Relaxed surfaces of CaFe2O4 (Pnma)

Miller indices refer to the conventional cell with roughly a = 9.2 Å, b = 3.0 Å, c = 10.7 Å. A slab's termination, or an adsorbate's site, needn't be the most stable one. Unless it was free, the lattice is the bulk crystal's, which may come from another functional.

A (100) slab (4 Ca, 8 Fe and 16 O atoms), relaxed in r2SCAN:
28
Lattice="3.0093 0 0 0 10.6747 0 0 0 24.1175" pbc="T T F"
Ca 2.257 3.621 7.822
O 0.752 1.936 8.013
O 0.752 5.266 8.261
O 2.257 9.941 8.945
Fe 2.257 1.143 9.11
Fe 2.257 6.426 9.084
O 0.752 7.573 9.522
O 2.257 3.078 10.092
Fe 0.752 9.428 10.051
O 0.752 0.758 10.545
Fe 0.752 4.132 10.791
O 2.257 5.557 10.798
O 2.257 8.881 11.546
Ca 0.752 6.979 12.02
Ca 2.257 1.641 12.098
O 0.752 3.543 12.572
O 0.752 0.22 13.32
Fe 2.257 9.47 13.327
O 2.257 6.095 13.572
O 0.752 8.416 14.026
Fe 2.257 4.091 14.066
O 2.257 2.236 14.596
Fe 0.752 1.088 15.034
Fe 0.752 6.481 15.008
O 0.752 4.604 15.172
O 2.257 10.603 15.856
O 2.257 7.273 16.105
Ca 0.752 8.958 16.296

A (100) slab with H added as an adsorbate (8 Ca, 16 Fe, 1 H and 32 O atoms, net moment 0.2 μB), relaxed in r2SCAN with the first 28 atoms held:
57
Lattice="6.0186 0 0 0 10.6747 0 0 0 24.1175" pbc="T T F"
Ca 2.257 3.621 6.572
Ca 5.266 3.621 6.572
O 0.752 1.936 6.763
O 3.762 1.936 6.763
O 0.752 5.266 7.011
O 3.762 5.266 7.011
O 2.257 9.941 7.695
O 5.266 9.941 7.695
Fe 2.257 6.426 7.834
Fe 5.266 6.426 7.834
Fe 2.257 1.143 7.86
Fe 5.266 1.143 7.86
O 0.752 7.573 8.272
O 3.762 7.573 8.272
O 2.257 3.078 8.842
O 5.266 3.078 8.842
Fe 0.752 9.428 8.801
Fe 3.762 9.428 8.801
O 0.752 0.758 9.295
O 3.762 0.758 9.295
Fe 0.752 4.132 9.541
Fe 3.762 4.132 9.541
O 2.257 5.557 9.548
O 5.266 5.557 9.548
O 2.257 8.881 10.296
O 5.266 8.881 10.296
Ca 0.752 6.979 10.77
Ca 3.762 6.979 10.77
Ca 2.257 1.619 10.854
Ca 5.267 1.634 10.86
O 0.755 3.546 11.33
O 3.76 3.546 11.33
O 0.748 0.21 12.09
O 3.765 0.21 12.091
Fe 2.256 9.475 12.078
Fe 5.265 9.477 12.074
O 2.255 6.097 12.276
O 5.265 6.107 12.345
Fe 2.253 4.041 12.831
Fe 5.263 4.092 12.829
O 0.726 8.381 12.845
O 3.785 8.381 12.843
O 2.255 2.224 13.352
O 5.264 2.249 13.365
Fe 0.841 6.486 13.67
Fe 3.665 6.485 13.669
Fe 0.743 1.08 13.806
Fe 3.767 1.08 13.806
O 0.76 4.622 13.939
O 3.749 4.623 13.939
O 2.257 10.616 14.672
O 5.266 10.596 14.652
O 2.256 7.272 14.892
Ca 0.777 8.998 15.04
Ca 3.737 8.998 15.038
O 5.266 7.201 15.128
H 5.263 6.475 15.76

A (100) slab with H added as an adsorbate (8 Ca, 16 Fe, 1 H and 32 O atoms, net moment 0.3 μB), relaxed in r2SCAN with the first 28 atoms held:
57
Lattice="6.0186 0 0 0 10.6747 0 0 0 24.1175" pbc="T T F"
Ca 2.257 3.621 6.572
Ca 5.266 3.621 6.572
O 0.752 1.936 6.763
O 3.762 1.936 6.763
O 0.752 5.266 7.011
O 3.762 5.266 7.011
O 2.257 9.941 7.695
O 5.266 9.941 7.695
Fe 2.257 6.426 7.834
Fe 5.266 6.426 7.834
Fe 2.257 1.143 7.86
Fe 5.266 1.143 7.86
O 0.752 7.573 8.272
O 3.762 7.573 8.272
O 2.257 3.078 8.842
O 5.266 3.078 8.842
Fe 0.752 9.428 8.801
Fe 3.762 9.428 8.801
O 0.752 0.758 9.295
O 3.762 0.758 9.295
Fe 0.752 4.132 9.541
Fe 3.762 4.132 9.541
O 2.257 5.557 9.548
O 5.266 5.557 9.548
O 2.257 8.881 10.296
O 5.266 8.881 10.296
Ca 0.752 6.979 10.77
Ca 3.762 6.979 10.77
Ca 2.253 1.625 10.845
Ca 5.27 1.625 10.845
O 3.761 3.543 11.328
O 0.752 3.56 11.34
O 0.753 0.227 12.073
O 3.762 0.231 12.091
Fe 2.266 9.487 12.072
Fe 5.257 9.487 12.072
O 2.215 6.061 12.356
O 5.309 6.06 12.356
Fe 2.318 4.082 12.743
Fe 5.204 4.082 12.744
O 0.752 8.419 12.8
O 3.761 8.379 12.775
O 2.251 2.273 13.373
O 5.273 2.272 13.37
Fe 0.752 6.622 13.714
Fe 0.753 1.087 13.786
Fe 3.762 1.108 13.807
Fe 3.761 6.491 13.801
O 3.761 4.626 13.958
O 0.752 4.615 14.061
O 2.255 10.634 14.643
O 5.269 10.635 14.643
H 0.763 4.241 14.946
O 2.248 7.3 14.887
O 5.275 7.301 14.887
Ca 3.763 8.991 15.017
Ca 0.753 9.016 15.104
